Relaxed structures from a DFT study of rutile TiO2; (100) film at +1% biaxial strain

They can include metastable forms, forms that only their symmetry keeps from distorting, and reference structures, such as a clean host or a free molecule. Many lattices were held, and may come from another functional. Learned potentials proposed many of the starting structures, and made any amorphous part.

A crystal, started in the rutile structure (TiO2), loosely relaxed in PBEsol while clamped as a (100) film:
{"group": "C2", "cell": {"a": 9.078, "b": 11.874, "c": 6.49, "beta": 134.37}, "sites": [["O", "4c", 0.0544, 0.8735, 0.3088], ["O", "4c", 0.0546, 0.6231, 0.3089], ["O", "4c", 0.055, 0.1233, 0.3093], ["O", "4c", 0.0554, 0.3732, 0.3099], ["O", "4c", 0.2456, 0.7481, 0.1906], ["O", "4c", 0.2456, 0.9983, 0.1911], ["O", "4c", 0.2456, 0.2485, 0.1911], ["O", "4c", 0.2457, 0.4982, 0.1903], ["Ti", "4c", 0.2383, 0.7489, 0.4866], ["Ti", "4c", 0.2402, 0.3739, 0.9833], ["Ti", "4c", 0.2431, 0.1242, 0.0023], ["Ti", "4c", 0.2478, 0.9991, 0.5092]]}

A crystal, started in the rutile structure (TiO2), relaxed in r2SCAN+rVV10 while clamped as a (100) film:
{"group": "C2/m", "cell": {"a": 9.053, "b": 11.921, "c": 6.475, "beta": 134.35}, "sites": [["O", "4i", 0.0545, 0.5, 0.8093], ["O", "4i", 0.0548, 0, 0.8095], ["O", "8j", 0.0546, 0.25, 0.8094], ["O", "8j", 0.2452, 0.375, 0.6907], ["O", "8j", 0.2453, 0.125, 0.6905], ["Ti", "4f", 0.25, 0.25, 0.5], ["Ti", "4i", 0.2464, 0, 0.4927], ["Ti", "8j", 0.2474, 0.375, 0]]}

A crystal, started in the rutile structure (TiO2), relaxed in LDA while clamped as a (100) film:
{"group": "Pnnm", "cell": {"a": 4.491, "b": 4.597, "c": 2.948}, "sites": [["O", "4g", 0.2009, 0.3094, 0.5], ["Ti", "2c", 0, 0.5, 0]]}
